Relaxed structures: amorphous SiO2/HfO2 with an oxide layer of 75% Ta and 25% Rb

Each slab has the added oxide between SiO2 below and HfO2 above. Learned potentials melted, quenched and relaxed it. DFT then relaxed only its middle, for up to 12 steps.

A slab (Hf24O112Rb2Si24Ta6), relaxed in r2SCAN:
168
Lattice="10.5 0 0 0 10.5 0 0 0 30" pbc="T T F"
O 7.371 4.934 5.4
O 4.651 5.591 5.372
O 1.428 1.684 5.647
O 9.384 2.866 5.641
O 2.756 3.813 5.608
O 6.246 7.569 5.586
O 9.777 0.232 5.911
Si 6.162 5.963 5.889
O 4.251 1.66 6.074
Si 10.389 1.69 6.215
Si 8.045 3.649 6.228
Si 3.29 5.213 6.19
O 2.093 6.323 6.203
O 6.211 10.37 6.212
Si 2.782 2.344 6.296
O 6.855 2.518 6.251
O 8.3 8.687 6.36
O 0.492 8.458 6.55
Si 6.706 8.83 6.532
Si 5.757 1.38 6.687
Si 9.676 9.382 6.795
Si 1.117 7.121 7.241
O 6.214 5.723 7.494
O 8.59 4.231 7.668
O 3.717 4.89 7.721
O 10.267 6.33 7.727
O 10.495 1.789 7.847
O 2.528 2.356 7.914
O 6.161 8.542 8.029
O 5.701 1.542 8.3
O 9.468 9.701 8.366
O 0.676 4.146 8.532
Si 9.78 4.975 8.493
Si 5.046 5.304 8.526
O 2.06 7.514 8.512
Si 1.121 2.605 8.688
O 5.507 4.043 9.404
O 4.834 6.625 9.423
Si 5.587 8.072 9.454
Si 5.537 2.437 9.617
O 9.102 5.35 9.914
O 4.534 9.222 9.917
Si 9.77 9.376 9.917
Si 1.65 7.798 10.059
O 0.875 9.224 10.079
O 1.203 2.194 10.232
O 4.191 1.967 10.358
O 9.165 7.949 10.39
O 0.809 6.529 10.541
O 6.779 2.228 10.645
O 6.615 7.887 10.717
O 9.228 0.031 10.895
Si 9.731 6.503 10.897
O 2.744 7.959 11.225
Si 3.836 9.112 11.387
O 6.573 10.282 11.576
Si 1.125 2.571 11.834
O 3.276 0.032 11.89
Si 3.841 1.559 11.884
Si 6.692 1.325 11.992
O 0.5 4.036 12
Rb 6.659 5.209 12.132
Si 6.429 8.767 12.093
Si 9.403 0.533 12.44
O 2.66 2.5 12.412
O 9.467 6.194 12.427
O 0.272 1.356 12.499
O 4.87 8.558 12.504
O 5.258 1.693 12.71
O 8.09 1.478 12.784
O 7.336 8.399 13.333
O 9.476 9.799 13.488
Ta 10.404 4.885 13.683
O 8.585 4.228 13.928
O 1.17 6.158 14.255
Rb 1.74 9.171 14.312
O 0.66 3.212 14.356
O 5.701 4.034 14.43
Si 8.32 9.099 14.474
O 7.711 10.311 15.321
O 2.914 4.503 15.363
O 8.828 7.87 15.356
O 3.4 1.717 15.548
Hf 7.446 3.711 15.45
Ta 4.348 3.318 15.571
O 0.803 0.761 15.949
O 10.226 5.006 15.898
O 6.126 2.058 15.995
Ta 0.136 2.439 15.997
Ta 2.005 6.01 16.199
O 8.803 2.453 16.282
O 7.587 5.453 16.321
O 3.463 7.09 16.313
O 5.645 9.13 16.34
Ta 9.201 6.419 16.625
O 0.587 7.398 16.673
Ta 6.434 0.284 16.755
O 2.606 9.576 16.878
Hf 2.636 1.055 17.346
O 4.636 3.788 17.317
O 1.157 2.865 17.486
Hf 4.195 8.599 17.651
O 4.611 0.428 17.911
O 1.821 5.362 17.943
Hf 0.91 8.767 18.22
O 9.507 9.294 18.24
O 7.271 0.258 18.373
O 9.186 6.091 18.415
O 1.436 0.186 18.719
O 2.665 7.867 18.835
O 2.954 2.413 19.178
O 5.329 5.784 19.198
Hf 4.641 3.913 19.291
O 5.401 8.774 19.302
Hf 1.413 3.87 19.387
O 5.723 2.424 19.827
Hf 5.519 0.454 19.997
O 0.359 7.751 19.997
Hf 8.873 9.711 20.044
O 7.943 7.963 20.324
O 0.549 2.49 20.383
O 3.042 4.769 20.364
Hf 9.101 6.319 20.443
Hf 1.79 0.982 20.521
Hf 2.199 6.75 20.457
Hf 5.809 7.122 20.513
O 0.41 5.229 20.726
O 3.713 0.139 20.85
O 7.362 5.475 20.913
O 0.169 10.287 20.933
O 7.214 10.435 20.932
O 3.904 7.379 21.069
O 2.039 1.16 22.574
O 5.534 1.159 22.568
O 9.042 1.162 22.566
O 2.039 6.409 22.57
O 5.537 6.41 22.57
O 9.04 6.413 22.568
O 2.037 3.887 22.764
O 5.534 3.888 22.759
O 9.036 3.89 22.761
O 2.04 9.136 22.762
O 5.535 9.138 22.766
O 9.039 9.142 22.762
Hf 0.286 5.007 23.054
Hf 3.786 5.008 23.055
Hf 7.286 5.007 23.053
Hf 0.29 10.258 23.055
Hf 3.787 10.256 23.059
Hf 7.287 10.255 23.053
Hf 5.535 2.421 24.149
Hf 9.037 2.421 24.149
Hf 2.037 2.423 24.156
Hf 2.037 7.672 24.153
Hf 5.537 7.671 24.154
Hf 9.038 7.674 24.15
O 0.287 1.132 24.525
O 3.788 1.133 24.528
O 7.288 1.132 24.519
O 0.288 6.384 24.522
O 3.787 6.382 24.526
O 7.288 6.382 24.522
O 0.284 3.573 24.579
O 3.787 3.574 24.581
O 7.284 3.571 24.575
O 0.288 8.825 24.58
O 3.786 8.823 24.586
O 7.287 8.823 24.579

A slab (Hf24O112Rb2Si24Ta6), relaxed in r2SCAN:
168
Lattice="10.5 0 0 0 10.5 0 0 0 30" pbc="T T F"
O 0.847 8.879 5.343
O 0.932 1.259 5.559
O 0.265 6.257 5.67
O 2.784 7.264 5.685
Si 1.23 7.497 6.113
Si 0.783 10.255 6.194
O 1.045 3.868 6.264
O 8.918 4.305 6.332
O 5.348 8.243 6.295
O 4.71 5.647 6.423
Si 4.135 7.156 6.542
Si 10.377 4.962 6.577
Si 1.398 2.364 6.688
O 9.794 10.191 6.79
O 8.168 1.87 6.914
O 2.973 2.084 6.989
O 4.761 0.127 7.08
O 6.418 3.913 7.11
O 2.071 10.156 7.212
Si 7.937 3.423 7.287
O 7.31 9.97 7.295
Si 5.804 9.42 7.363
Si 8.584 0.428 7.537
Si 3.33 0.616 7.619
Si 5.347 4.935 7.739
O 1.03 7.616 7.743
O 0.608 2.029 8.069
O 10.328 5.417 8.139
O 3.703 7.353 8.101
O 4.253 4.157 8.648
O 5.888 6.121 8.761
O 8.192 3.64 8.86
Si 0.256 6.779 8.908
O 5.713 8.797 8.867
O 9.165 0.664 9.059
O 3.46 0.611 9.226
Si 4.938 7.411 9.158
Si 0.004 1.441 9.445
O 9.719 7.682 9.784
O 1.438 6.184 9.941
O 2.397 2.783 9.994
Si 3.784 3.548 10.019
O 1.062 0.516 10.208
O 5.008 2.582 10.377
Si 8.588 3.349 10.402
Si 2.543 1.18 10.467
O 10.002 2.572 10.459
O 4.876 7.376 10.765
O 7.447 2.513 11.164
O 3.546 4.771 11.211
O 7.686 7.088 11.242
Si 8.975 8.133 11.215
O 8.91 4.615 11.34
O 8.167 9.584 11.335
Si 1.894 5.649 11.402
Si 5.945 2.176 11.623
Si 6.175 7.173 11.802
O 3.02 1.06 11.934
O 0.986 4.428 11.927
O 5.974 0.597 11.96
O 5.753 5.753 12.448
O 1.962 6.848 12.43
O 10.044 8.227 12.422
Si 7.025 9.942 12.451
Si 9.983 4.53 12.568
Rb 3.504 9.127 12.572
Si 4.607 4.645 12.675
O 6.152 8.554 12.677
O 5.365 3.211 12.755
O 9.825 5.891 13.357
O 9.764 3.334 13.639
O 3.487 4.894 13.734
Rb 0.948 1.088 13.874
Ta 0.517 7.269 13.94
O 7.571 10.429 13.876
O 1.753 8.686 14.602
O 1.519 5.951 14.92
O 6.003 6.726 14.924
Si 9.274 3.47 15.231
O 8.286 4.772 15.318
O 8.237 2.223 15.382
O 10.009 7.601 15.513
Ta 3.184 5.432 15.64
O 4.304 9.653 15.625
O 4.922 4.422 15.709
Ta 7.746 0.445 15.752
Ta 6.572 5.2 16.022
O 7.419 8.888 16.139
O 0.011 3.374 16.226
Hf 5.588 8.14 16.238
O 3.58 7.186 16.297
Ta 2.637 9.167 16.252
O 9.375 10.425 16.391
O 1.618 0.181 16.49
O 2.505 4.457 17.002
Hf 9.197 8.465 17.047
O 6.471 0.6 17.077
O 6.447 6.601 17.321
O 6.809 3.971 17.515
Hf 1.012 3.558 18.065
O 2.605 9.071 18.191
O 5.256 8.765 18.343
O 2.454 1.899 18.4
O 10.319 9.242 18.538
Hf 1.227 0.269 18.573
O 10.372 5.08 18.56
O 10.413 1.901 18.682
O 8.444 7.502 18.665
O 5.177 2.047 18.939
O 4.888 5.423 18.962
Hf 6.185 0.055 19.067
Ta 6.103 3.784 19.25
Hf 6.366 7.134 19.311
O 8.092 0.381 19.393
O 2.325 3.877 19.894
O 7.3 5.418 19.902
Hf 3.494 1.996 20.13
O 7.48 2.887 20.085
Hf 9.309 5.492 20.147
O 2.406 7.176 20.186
Hf 3.453 8.829 20.177
O 7.021 8.848 20.187
Hf 9.035 8.996 20.222
O 2.375 0.128 20.259
Hf 9.182 1.89 20.288
Hf 3.418 5.486 20.345
O 4.868 0.135 20.634
O 10.175 0.154 20.811
O 4.769 3.697 20.809
O 10.032 3.711 20.812
O 9.982 7.246 20.807
O 4.895 7.283 20.768
O 3.646 1.953 22.416
O 8.893 1.952 22.412
O 3.64 5.445 22.418
O 8.89 5.445 22.42
O 3.644 8.944 22.419
O 8.892 8.942 22.418
O 0.918 1.948 22.613
O 6.169 1.947 22.608
O 0.916 5.447 22.621
O 6.167 5.446 22.615
O 0.918 8.944 22.616
O 6.168 8.945 22.613
Hf 5.056 0.197 22.902
Hf 10.306 0.197 22.899
Hf 5.052 3.696 22.901
Hf 10.303 3.696 22.905
Hf 5.053 7.194 22.902
Hf 10.303 7.196 22.908
Hf 2.39 1.947 24
Hf 7.64 1.947 23.997
Hf 2.389 5.445 24.005
Hf 7.638 5.445 24.003
Hf 2.389 8.945 24.003
Hf 7.638 8.944 24.001
O 1.243 0.197 24.426
O 3.683 0.198 24.372
O 6.493 0.198 24.426
O 8.932 0.199 24.366
O 1.24 3.695 24.432
O 3.681 3.696 24.374
O 6.491 3.695 24.426
O 8.932 3.695 24.377
O 1.24 7.198 24.436
O 3.68 7.195 24.373
O 6.49 7.197 24.428
O 8.93 7.196 24.378
